Relaxed structures from a DFT study of interstitial H near the interface of Al2SiO5 on GaN(0001)

They can include metastable forms and reference structures, such as a clean host or a free molecule. Learned potentials proposed many of the starting structures, and made any amorphous part.

A periodic cell (Al30Ga75H5N75O76Si15, net moment 1 μB), relaxed in r2SCAN:
276
Lattice="11.4785 0 0 -0.4415 11.47 0 0.5053 -0.5656 23.5528" pbc="T T T"
N 3.582 0.927 0.013
N 0.467 1.667 0.045
N 8.073 5.569 0.049
N 10.281 7.853 0.046
N 7.235 8.615 0.025
N 0.992 10.142 0.025
N 2.69 3.969 0.067
N 9.382 10.875 0.057
Ga 8.448 0.719 0.459
Ga 5.378 1.497 0.477
Ga 7.554 3.753 0.496
Ga 3.634 7.538 0.524
Ga 5.843 9.837 0.547
Ga 10.692 3.016 0.614
Ga 4.499 4.523 0.563
Ga 1.415 5.303 0.612
Ga 9.876 6.012 0.588
Ga 6.691 6.837 0.606
Ga 0.584 8.337 0.642
Ga 2.816 10.557 0.577
Ga 2.243 2.198 0.673
Ga 8.933 9.085 0.706
Ga -0.333 11.384 0.706
N 8.459 0.69 2.451
N 5.391 1.447 2.462
N 7.568 3.771 2.475
N 4.503 4.503 2.537
N 3.615 7.562 2.52
N 5.843 9.882 2.516
N 2.753 10.62 2.542
N 2.288 2.197 2.601
N 10.681 2.991 2.571
N 1.424 5.299 2.567
N 9.826 6.045 2.551
N 6.72 6.817 2.566
N 0.561 8.338 2.576
N 8.944 9.104 2.625
N -0.352 11.385 2.628
Ga 8.871 2.5 3.011
Ga 5.817 3.229 3.137
Ga 6.705 0.186 3.15
Ga 3.639 0.924 3.183
Ga 0.529 1.708 3.234
Ga 2.746 4.002 3.183
Ga 11.143 4.777 3.197
Ga 8.047 5.543 3.155
Ga 4.944 6.292 3.159
Ga 1.884 7.067 3.221
Ga 10.276 7.822 3.218
Ga 7.152 8.598 3.194
Ga 4.075 9.34 3.166
Ga 1.001 10.119 3.228
Ga 9.344 10.897 3.21
H 9.751 1.702 4.74
N 6.696 0.161 5.121
N 3.631 0.927 5.145
N 9.026 2.358 5.073
N 5.859 3.211 5.104
N 2.753 3.986 5.146
N 8.071 5.504 5.121
N 4.957 6.282 5.122
N 4.065 9.344 5.133
N 0.531 1.706 5.195
N 11.165 4.787 5.15
N 1.877 7.07 5.169
N 10.274 7.831 5.168
N 7.162 8.585 5.15
N 0.984 10.127 5.179
N 9.356 10.896 5.17
Ga 11.576 -0.092 5.845
Ga 5.383 1.442 5.78
Ga 2.325 2.205 5.811
Ga 7.561 3.777 5.776
Ga 4.517 4.506 5.767
Ga 1.461 5.289 5.797
Ga 9.832 6.049 5.782
Ga 6.713 6.795 5.763
Ga 3.65 7.563 5.793
Ga 0.562 8.345 5.828
Ga 8.931 9.087 5.796
Ga 5.815 9.839 5.788
Ga 2.755 10.614 5.819
Ga 8.409 0.579 5.864
Ga 10.802 3.061 5.867
N 5.384 1.453 7.726
N 7.621 3.715 7.7
N 4.514 4.502 7.719
N 1.445 5.272 7.745
N 9.841 6.036 7.723
N 6.714 6.785 7.714
N 3.653 7.555 7.74
N 5.828 9.859 7.743
N 11.567 -0.099 7.806
N 8.492 0.673 7.775
N 2.309 2.199 7.782
N 10.71 2.984 7.774
N 0.573 8.353 7.782
N 8.935 9.088 7.751
N 2.75 10.609 7.785
Ga 8.064 5.531 8.314
Ga 6.701 0.182 8.368
Ga 3.641 0.914 8.418
Ga 0.538 1.685 8.419
Ga 8.946 2.462 8.39
Ga 5.825 3.236 8.366
Ga 2.761 3.999 8.398
Ga 11.167 4.775 8.39
Ga 4.951 6.273 8.402
Ga 1.899 7.057 8.398
Ga 10.281 7.824 8.374
Ga 7.159 8.571 8.365
Ga 4.07 9.319 8.432
Ga 0.996 10.131 8.484
Ga 9.358 10.85 8.452
N 8.079 5.539 10.238
N 6.71 0.217 10.283
N 8.952 2.482 10.343
N 5.822 3.257 10.31
N 11.174 4.753 10.331
N 1.903 7.048 10.332
N 10.312 7.808 10.312
N 7.147 8.559 10.304
N 3.641 0.907 10.389
N 0.506 1.685 10.377
N 2.748 3.999 10.368
N 4.943 6.252 10.361
N 4.073 9.29 10.385
N 9.313 10.846 10.428
N 0.984 10.163 10.501
Ga 5.404 1.459 10.947
Ga 2.293 2.2 10.898
Ga 7.602 3.788 10.86
Ga 9.834 6.038 10.869
Ga 6.72 6.771 10.895
Ga 5.846 9.871 10.905
Ga 8.44 0.704 10.976
Ga 10.703 3.001 10.993
Ga 1.444 5.296 10.976
Ga 0.589 8.315 10.956
Ga 8.91 9.005 11.023
Ga 11.492 -0.074 11.072
Ga 4.506 4.502 11.051
Ga 3.647 7.516 11.123
Ga 2.821 10.583 11.126
H 8.997 8.621 12.499
O 6.018 10.339 12.611
O 7.573 3.832 12.706
O 9.792 5.677 12.715
O 6.839 6.407 12.683
O 8.348 1.087 12.842
O 5.454 1.817 12.804
O 2.234 2.096 12.76
O 0.971 8.172 12.769
O 11.088 0.373 12.922
O 11.098 3.158 12.899
O 4.164 4.162 12.922
O 1.19 5.452 12.877
O 3.578 7.073 12.903
O 3.316 10.428 12.892
Al 7.11 2.262 13.412
Al 0.616 1.781 13.526
Al 11.142 4.834 13.499
Al 8.189 5.431 13.515
Al 3.866 2.243 13.611
Al 2.155 6.664 13.799
Al 9.506 0.187 13.896
O 8.141 10.097 14.022
Si 6.453 10.082 14.103
Si 0.555 8.824 14.192
Al 6.349 7.047 14.288
O 1.332 10.214 14.441
Si 2.875 10.796 14.382
Si 4.277 4.768 14.454
O 10.495 8.887 14.475
O 3.462 0.894 14.65
O 8.126 7.037 14.625
O 5.943 8.655 14.639
O 8.75 4.479 14.888
O 5.562 5.601 14.855
Al 8.836 8.634 14.852
O 7.109 2.41 15.081
O 4.085 3.255 15.143
O 2.949 5.517 15.107
O 1.159 7.549 15.096
O 6.472 -0.269 15.156
O 0.788 1.741 15.2
O 11.193 5.25 15.275
O 9.729 0.762 15.475
O 3.552 10.278 15.846
Si 9.76 4.762 16.038
Al 0.095 6.761 16.439
O 8.633 9.234 16.426
Al 5.609 -0.365 16.645
Al 1.06 0.834 16.58
Si 6.669 2.449 16.574
O 5.303 1.531 16.841
Al 3.625 2.409 16.755
O 10.104 3.377 16.869
O 0.754 10.586 16.875
Al 9.491 1.385 17.015
O 1.769 3.522 16.979
Al 2.777 5.055 16.969
O 9.693 6.122 16.961
O 6.608 3.904 17.216
O 2.686 0.987 17.307
O 1.458 6.188 17.425
O 11.153 8.155 17.407
Al 2.653 10.646 17.392
O 7.771 1.615 17.521
Al 11.715 3.252 17.715
O 3.887 6.62 17.683
O 6.706 6.796 17.718
O 6.527 10.138 17.747
O 4.006 3.896 17.75
Si 8.141 9.711 17.832
O 11.307 1.4 17.89
Si 0.386 9.432 17.972
O 9.358 -0.27 18.235
Al 8.425 6.748 18.223
O 2.021 9.068 18.192
O 4.207 10.819 18.212
Al 2.41 7.337 18.443
Si 5.317 6.91 18.51
Al 5.561 4.093 18.588
O 8.429 8.455 18.829
O 11.313 4.112 19.176
Al 5.438 10.071 19.206
O 11.236 10.2 19.21
Al 10.744 0.155 19.251
O 8.812 5.316 19.265
O 4.959 8.313 19.265
Al 7.535 1.728 19.373
O 9.16 2.546 19.434
O 5.383 5.597 19.539
O 6.196 2.82 19.626
Si 9.746 4.096 19.657
O 7.082 0.082 19.946
O 2.061 6.971 20.045
O 10.676 0.904 20.899
O 5.347 10.026 21.069
O 1.745 -0.367 21.284
O 7.659 1.973 21.329
O 1.409 2.57 21.285
O 10.102 3.819 21.285
O 2.323 4.73 21.286
O 9.385 7.308 21.282
O 6.354 7.499 21.329
O 2.927 9.049 21.347
O 8.04 9.866 21.326
O 4.598 2.611 21.391
O 0.269 6.026 21.449
O 0.23 8.653 21.436
Al 9.429 2.143 21.524
Si 6.229 2.933 21.49
Al 0.453 4.237 21.534
O 6.692 4.476 21.484
Al 5.67 5.877 21.489
Si 2.421 6.357 21.482
O 4.052 6.681 21.487
Al 4.606 8.439 21.512
Si 6.75 10.808 21.46
Al 0.829 0.993 21.742
Al 7.928 8.147 21.673
Al 3.041 3.207 21.772
Si 10.87 7.321 21.841
Si 1.518 9.596 21.8
H 4.035 0.362 22.544
H 8.546 5.028 22.581
H 9.902 10.226 22.591
N 7.17 -0.337 23.232
N 9.46 1.939 23.42
N 6.3 2.694 23.394
N 2.311 6.527 23.353
N 11.692 4.178 23.486
N 5.472 5.721 23.513
N 4.627 8.74 23.479

A periodic cell (Al30Ga75H5N75O76Si15, net moment 1 μB), relaxed in r2SCAN:
276
Lattice="11.4785 0 0 -0.4415 11.47 0 0.5053 -0.5656 23.5528" pbc="T T T"
N 3.587 0.916 0.011
N 0.473 1.655 0.041
N 10.284 7.837 0.047
N 7.239 8.602 0.025
N 0.998 10.127 0.022
N 9.391 10.857 0.048
N 2.694 3.958 0.068
N 8.075 5.551 0.057
Ga 8.455 0.7 0.442
Ga 5.383 1.489 0.476
Ga 7.56 3.734 0.512
Ga 3.638 7.528 0.523
Ga 5.846 9.825 0.545
Ga 10.697 3 0.614
Ga 4.504 4.513 0.565
Ga 1.417 5.291 0.612
Ga 9.878 5.996 0.594
Ga 6.695 6.824 0.608
Ga 0.587 8.324 0.641
Ga 2.821 10.546 0.574
Ga 2.248 2.187 0.672
Ga 8.939 9.07 0.704
Ga -0.325 11.37 0.698
N 8.466 0.644 2.436
N 5.396 1.441 2.461
N 7.589 3.733 2.488
N 4.508 4.496 2.538
N 3.616 7.555 2.52
N 5.846 9.871 2.514
N 2.759 10.611 2.538
N 2.294 2.186 2.6
N 10.689 2.966 2.571
N 1.426 5.287 2.568
N 9.826 6.025 2.559
N 6.723 6.804 2.568
N 0.563 8.324 2.575
N 8.951 9.087 2.624
N -0.341 11.37 2.619
Ga 8.894 2.416 3.01
Ga 6.706 0.176 3.141
Ga 5.824 3.223 3.144
Ga 3.645 0.916 3.181
Ga 0.534 1.689 3.233
Ga 2.75 3.991 3.184
Ga 11.149 4.758 3.198
Ga 8.041 5.522 3.164
Ga 4.945 6.285 3.162
Ga 1.886 7.056 3.221
Ga 10.278 7.804 3.22
Ga 7.158 8.588 3.192
Ga 4.079 9.332 3.165
Ga 1.009 10.104 3.224
Ga 9.361 10.88 3.2
H 9.238 3.54 4.75
N 6.741 0.208 5.112
N 3.643 0.92 5.143
N 8.954 2.6 5.069
N 5.802 3.229 5.112
N 2.736 3.986 5.146
N 8.045 5.514 5.138
N 4.95 6.292 5.124
N 7.165 8.602 5.147
N 4.082 9.354 5.132
N 0.572 1.672 5.186
N 11.142 4.743 5.16
N 1.875 7.062 5.17
N 10.272 7.824 5.17
N 0.996 10.111 5.175
N 9.378 10.91 5.153
Ga 11.595 -0.104 5.837
Ga 8.48 0.631 5.807
Ga 5.388 1.453 5.78
Ga 2.344 2.201 5.814
Ga 7.478 3.788 5.832
Ga 4.488 4.523 5.773
Ga 1.44 5.281 5.795
Ga 9.819 6.039 5.789
Ga 6.707 6.814 5.765
Ga 3.649 7.572 5.793
Ga 0.562 8.336 5.827
Ga 8.933 9.096 5.792
Ga 5.834 9.869 5.782
Ga 2.761 10.613 5.818
Ga 10.837 2.963 5.872
N 8.508 0.711 7.726
N 5.383 1.468 7.726
N 7.591 3.742 7.748
N 4.502 4.517 7.726
N 1.438 5.279 7.744
N 9.833 6.041 7.728
N 6.707 6.805 7.717
N 3.65 7.568 7.74
N 8.936 9.104 7.745
N 5.833 9.88 7.736
N 11.575 -0.095 7.799
N 2.312 2.205 7.784
N 10.714 2.978 7.776
N 0.572 8.357 7.781
N 2.752 10.616 7.784
Ga 6.716 0.206 8.347
Ga 8.053 5.553 8.327
Ga 3.644 0.919 8.42
Ga 0.544 1.684 8.428
Ga 8.939 2.488 8.389
Ga 5.804 3.25 8.387
Ga 2.753 4.008 8.403
Ga 11.161 4.777 8.383
Ga 4.946 6.287 8.406
Ga 1.897 7.062 8.397
Ga 10.279 7.832 8.372
Ga 7.159 8.589 8.363
Ga 4.075 9.331 8.429
Ga 9.361 10.872 8.435
Ga 0.999 10.133 8.482
N 8.076 5.555 10.248
N 6.719 0.233 10.266
N 8.951 2.496 10.342
N 5.812 3.268 10.326
N 11.171 4.76 10.328
N 1.903 7.055 10.331
N 10.311 7.817 10.309
N 7.149 8.572 10.302
N 3.643 0.914 10.391
N 0.508 1.691 10.382
N 2.744 4.007 10.372
N 4.941 6.262 10.365
N 4.077 9.3 10.383
N 9.313 10.862 10.412
N 0.985 10.169 10.5
Ga 5.406 1.465 10.948
Ga 2.295 2.206 10.902
Ga 7.597 3.8 10.862
Ga 9.833 6.047 10.871
Ga 6.717 6.785 10.899
Ga 5.85 9.887 10.897
Ga 8.443 0.717 10.973
Ga 10.702 3.008 10.993
Ga 1.439 5.304 10.976
Ga 0.588 8.322 10.955
Ga 8.912 9.021 11.014
Ga 11.492 -0.068 11.069
Ga 4.501 4.514 11.06
Ga 3.645 7.527 11.123
Ga 2.822 10.589 11.126
H 9.009 8.653 12.493
O 6.02 10.364 12.603
O 7.572 3.838 12.709
O 9.792 5.683 12.717
O 6.835 6.412 12.685
O 8.351 1.093 12.84
O 5.455 1.819 12.807
O 2.235 2.099 12.763
O 0.967 8.176 12.768
O 11.087 0.375 12.92
O 11.098 3.162 12.899
O 4.162 4.166 12.927
O 1.188 5.456 12.877
O 3.575 7.079 12.903
O 3.316 10.427 12.893
Al 7.111 2.267 13.413
Al 0.616 1.783 13.525
Al 11.141 4.838 13.5
Al 8.187 5.437 13.516
Al 3.868 2.244 13.614
Al 2.154 6.666 13.8
Al 9.505 0.189 13.894
O 8.137 10.1 14.02
Si 6.449 10.089 14.095
Si 0.552 8.826 14.192
Al 6.345 7.052 14.289
O 1.33 10.216 14.441
Si 2.874 10.796 14.383
Si 4.277 4.769 14.459
O 10.493 8.889 14.477
O 8.122 7.043 14.626
O 5.934 8.661 14.621
O 3.463 0.894 14.652
O 8.748 4.482 14.888
O 5.559 5.605 14.859
Al 8.834 8.639 14.852
O 7.11 2.408 15.082
O 4.087 3.255 15.146
O 2.948 5.518 15.11
O 1.157 7.55 15.095
O 6.469 -0.269 15.155
O 0.787 1.737 15.199
O 11.192 5.249 15.276
O 9.729 0.76 15.474
O 3.55 10.275 15.846
Si 9.759 4.76 16.038
Al 0.095 6.758 16.439
O 8.632 9.238 16.425
Al 5.607 -0.368 16.645
Al 1.058 0.827 16.578
Si 6.667 2.445 16.574
O 5.301 1.527 16.841
Al 3.622 2.405 16.756
O 10.103 3.373 16.866
O 0.753 10.58 16.876
Al 9.49 1.383 17.015
O 1.77 3.518 16.976
Al 2.777 5.051 16.972
O 9.692 6.118 16.962
O 6.606 3.9 17.217
O 2.683 0.982 17.307
O 1.458 6.185 17.425
O 11.151 8.151 17.408
Al 2.651 10.642 17.393
O 7.769 1.61 17.52
Al 11.715 3.247 17.712
O 3.887 6.614 17.685
O 6.707 6.792 17.719
O 6.525 10.132 17.747
O 4.004 3.891 17.755
Si 8.139 9.708 17.833
O 11.306 1.395 17.887
Si 0.384 9.427 17.973
O 9.356 -0.273 18.236
Al 8.425 6.742 18.224
O 2.02 9.062 18.194
O 4.205 10.814 18.212
Al 2.411 7.332 18.445
Si 5.318 6.902 18.512
Al 5.56 4.085 18.591
O 8.43 8.45 18.828
Al 10.743 0.151 19.249
O 11.314 4.105 19.174
Al 5.436 10.065 19.206
O 11.234 10.196 19.211
O 8.813 5.309 19.266
O 4.958 8.306 19.268
Al 7.537 1.721 19.373
O 9.162 2.539 19.431
O 5.385 5.589 19.54
O 6.198 2.813 19.627
Si 9.748 4.088 19.657
O 7.082 0.075 19.946
O 2.064 6.959 20.046
O 10.679 0.897 20.899
O 5.347 10.018 21.068
O 1.747 -0.38 21.282
O 7.663 1.964 21.329
O 1.414 2.559 21.284
O 10.105 3.809 21.285
O 2.326 4.718 21.287
O 9.387 7.298 21.282
O 6.357 7.49 21.328
O 2.931 9.038 21.343
O 8.041 9.855 21.325
O 4.604 2.602 21.395
O 0.271 6.012 21.448
O 0.233 8.639 21.436
Al 9.433 2.134 21.526
Si 6.235 2.925 21.493
Al 0.456 4.225 21.535
O 6.698 4.468 21.485
Al 5.674 5.867 21.491
Si 2.426 6.345 21.482
O 4.056 6.671 21.488
Al 4.609 8.428 21.508
Si 6.751 10.798 21.458
Al 0.834 0.982 21.739
Al 7.931 8.137 21.673
Al 3.046 3.197 21.773
Si 10.873 7.307 21.84
Si 1.522 9.583 21.798
H 4.041 0.352 22.542
H 8.546 5.006 22.589
H 9.916 10.203 22.582
N 7.173 -0.348 23.23
N 9.465 1.924 23.421
N 6.307 2.685 23.397
N 2.315 6.515 23.352
N 11.695 4.164 23.489
N 5.476 5.711 23.514
N 4.63 8.729 23.476

A periodic cell (Al30Ga75H5N75O76Si15, charge +1), relaxed in HSE06:
276
Lattice="11.4785 0 0 -0.4415 11.47 0 0.5053 -0.5656 23.5528" pbc="T T T"
N 3.584 0.918 0.03
N 0.485 1.651 0.035
N 8.071 5.588 0.04
N 7.232 8.613 0.046
N 0.993 10.134 0.04
N 9.402 10.843 0.034
N 2.682 3.962 0.077
N 10.285 7.841 0.062
Ga 8.433 0.632 0.371
Ga 7.495 3.802 0.43
Ga 5.375 1.489 0.489
Ga 3.63 7.534 0.528
Ga 10.764 3.03 0.555
Ga 4.485 4.52 0.574
Ga 1.417 5.306 0.613
Ga 9.876 6.007 0.596
Ga 6.681 6.84 0.622
Ga 5.833 9.821 0.56
Ga 2.814 10.55 0.589
Ga 2.254 2.19 0.685
Ga 0.586 8.33 0.652
Ga 8.937 9.066 0.718
Ga -0.328 11.375 0.708
N 8.452 0.63 2.392
N 7.554 3.774 2.437
N 5.396 1.445 2.472
Ga 8.881 2.458 2.457
N 10.692 2.979 2.544
N 4.502 4.495 2.547
N 3.611 7.558 2.528
N 5.841 9.878 2.526
N 2.282 2.191 2.611
N 1.415 5.289 2.572
N 9.822 6.032 2.558
N 6.72 6.808 2.578
N 0.559 8.332 2.586
N 8.945 9.098 2.633
N 2.754 10.617 2.552
N -0.352 11.381 2.626
Ga 6.702 0.181 3.163
Ga 3.638 0.922 3.195
Ga 5.818 3.225 3.157
Ga 2.742 3.998 3.193
Ga 11.135 4.77 3.214
Ga 8.047 5.534 3.175
Ga 4.94 6.287 3.168
Ga 1.881 7.059 3.228
Ga 10.275 7.813 3.228
Ga 7.152 8.592 3.204
Ga 4.073 9.335 3.176
Ga 1.003 10.112 3.235
Ga 9.355 10.889 3.219
Ga 0.523 1.693 3.252
H 9.102 2.493 4.39
N 6.735 0.187 5.124
N 5.847 3.232 5.114
N 8.052 5.52 5.131
N 4.951 6.29 5.127
N 4.074 9.352 5.138
N 3.642 0.932 5.151
N 0.542 1.701 5.196
N 2.747 3.989 5.151
N 11.149 4.754 5.159
N 1.873 7.065 5.173
N 10.272 7.824 5.173
N 7.161 8.596 5.154
N 0.989 10.126 5.181
N 9.367 10.894 5.162
N 8.955 2.472 5.385
Ga 11.579 -0.089 5.839
Ga 5.401 1.456 5.782
Ga 2.327 2.208 5.815
Ga 7.567 3.777 5.816
Ga 4.511 4.513 5.773
Ga 1.444 5.279 5.798
Ga 9.823 6.035 5.784
Ga 6.709 6.804 5.767
Ga 3.648 7.569 5.796
Ga 0.56 8.343 5.827
Ga 8.93 9.093 5.796
Ga 5.829 9.864 5.789
Ga 2.759 10.619 5.821
Ga 8.478 0.635 5.851
Ga 10.773 3.002 5.885
N 5.392 1.464 7.726
N 7.601 3.74 7.749
N 4.509 4.511 7.723
N 1.441 5.277 7.742
N 9.837 6.036 7.722
N 6.712 6.797 7.715
N 3.652 7.564 7.739
N 8.936 9.096 7.746
N 5.83 9.872 7.739
N 11.57 -0.092 7.798
N 8.501 0.68 7.777
N 2.313 2.204 7.78
N 10.721 2.984 7.799
N 0.573 8.359 7.776
N 2.753 10.617 7.782
Ga 8.058 5.543 8.328
Ga 6.714 0.194 8.365
Ga 3.649 0.923 8.413
Ga 0.543 1.69 8.425
Ga 8.943 2.476 8.4
Ga 5.82 3.249 8.382
Ga 2.758 4.007 8.399
Ga 11.165 4.776 8.39
Ga 4.95 6.282 8.403
Ga 1.897 7.061 8.391
Ga 10.28 7.825 8.367
Ga 7.158 8.582 8.362
Ga 4.074 9.328 8.428
Ga 9.359 10.861 8.447
Ga 0.996 10.138 8.474
N 8.081 5.551 10.246
N 6.713 0.227 10.281
N 5.818 3.267 10.321
N 11.174 4.763 10.328
N 1.9 7.055 10.32
N 10.312 7.814 10.3
N 7.145 8.568 10.298
N 3.646 0.919 10.379
N 0.513 1.692 10.377
N 8.955 2.493 10.351
N 2.745 4.008 10.365
N 4.945 6.259 10.36
N 4.073 9.299 10.379
N 9.317 10.856 10.418
N 0.983 10.173 10.482
Ga 5.408 1.468 10.95
Ga 2.298 2.207 10.898
Ga 7.603 3.797 10.867
Ga 9.836 6.046 10.87
Ga 6.723 6.779 10.899
Ga 0.587 8.325 10.943
Ga 5.847 9.881 10.903
Ga 8.444 0.713 10.973
Ga 10.709 3.009 10.992
Ga 1.44 5.305 10.973
Ga 8.911 9.015 11.007
Ga 11.494 -0.064 11.063
Ga 4.503 4.51 11.053
Ga 3.641 7.521 11.111
Ga 2.819 10.595 11.111
H 9.014 8.634 12.488
O 6.019 10.328 12.614
O 7.58 3.829 12.713
O 9.798 5.673 12.708
O 6.853 6.405 12.682
O 0.964 8.195 12.748
O 8.353 1.084 12.837
O 5.464 1.822 12.806
O 2.245 2.089 12.755
O 11.095 0.382 12.909
O 11.116 3.163 12.89
O 4.164 4.162 12.922
O 1.185 5.459 12.868
O 3.566 7.069 12.886
O 3.297 10.475 12.88
Al 7.121 2.261 13.42
Al 0.625 1.784 13.524
Al 11.141 4.837 13.502
Al 8.203 5.428 13.518
Al 3.873 2.242 13.608
Al 2.165 6.646 13.797
Al 9.514 0.189 13.889
O 8.158 10.094 14.009
Si 6.472 10.074 14.098
Si 0.563 8.82 14.18
Al 6.367 7.042 14.285
Si 2.873 10.808 14.38
Si 4.287 4.764 14.452
O 10.506 8.872 14.476
O 1.345 10.201 14.452
O 8.139 7.03 14.621
O 5.967 8.648 14.632
O 3.466 0.905 14.664
O 5.566 5.604 14.843
Al 8.847 8.63 14.847
O 8.786 4.478 14.887
O 7.139 2.402 15.091
O 4.111 3.25 15.138
O 2.956 5.5 15.105
O 1.174 7.541 15.071
O 6.498 -0.286 15.16
O 0.796 1.735 15.195
O 11.202 5.265 15.275
O 9.738 0.767 15.464
O 3.566 10.287 15.832
Si 9.781 4.773 16.047
Al 0.115 6.774 16.424
O 8.626 9.232 16.417
Al 5.625 -0.388 16.637
Al 1.097 0.878 16.596
Si 6.706 2.437 16.583
Al 3.695 2.378 16.733
O 5.348 1.508 16.844
O 10.113 3.408 16.911
O 0.787 10.624 16.895
Al 9.512 1.349 17.015
O 1.732 3.533 17.009
Al 2.765 5.029 16.97
O 9.703 6.129 16.969
O 6.612 3.881 17.236
O 2.724 1.003 17.312
O 1.466 6.194 17.419
O 11.177 8.181 17.372
Al 2.666 10.651 17.378
O 7.809 1.621 17.543
O 4.007 3.868 17.736
O 3.893 6.597 17.698
Al 11.701 3.266 17.764
O 6.711 6.772 17.751
Si 8.153 9.694 17.829
O 6.542 10.124 17.765
O 11.307 1.404 17.904
Si 0.409 9.444 17.96
O 9.374 -0.285 18.232
Al 8.434 6.737 18.226
O 2.036 9.065 18.179
O 4.221 10.798 18.197
Al 2.42 7.333 18.439
Si 5.316 6.882 18.526
Al 5.552 4.071 18.592
O 8.449 8.442 18.822
Al 5.434 10.038 19.197
O 11.255 10.198 19.206
Al 10.753 0.143 19.253
O 11.324 4.089 19.263
O 8.831 5.315 19.281
O 4.959 8.286 19.28
Al 7.542 1.72 19.387
O 9.16 2.542 19.494
O 6.2 2.807 19.647
O 5.374 5.569 19.554
Si 9.74 4.093 19.697
O 7.088 0.081 19.965
O 2.069 6.968 20.044
O 10.68 0.893 20.916
O 5.337 10.009 21.057
O 1.759 -0.382 21.295
O 1.41 2.564 21.294
O 10.085 3.82 21.33
O 2.314 4.728 21.293
O 9.384 7.304 21.314
O 8.025 9.849 21.346
O 7.653 1.966 21.366
O 4.584 2.611 21.391
O 6.348 7.484 21.354
O 2.922 9.02 21.375
Al 9.426 2.139 21.527
Si 6.213 2.923 21.484
Al 0.455 4.241 21.495
O 6.68 4.463 21.507
Al 5.66 5.863 21.5
O 0.286 6.038 21.459
Si 2.409 6.357 21.485
O 4.045 6.666 21.505
Al 4.604 8.42 21.516
O 0.221 8.657 21.462
Si 6.733 10.786 21.453
Al 0.845 0.98 21.731
Al 7.921 8.134 21.694
Al 3.034 3.209 21.781
Si 1.52 9.584 21.816
Si 10.872 7.319 21.857
H 4.035 0.356 22.564
H 8.555 5.076 22.575
H 9.957 10.163 22.575
N 7.15 -0.355 23.225
N 6.269 2.683 23.394
N 2.311 6.524 23.364
N 9.45 1.927 23.486
N 11.698 4.192 23.473
N 5.469 5.714 23.533
N 4.623 8.735 23.49
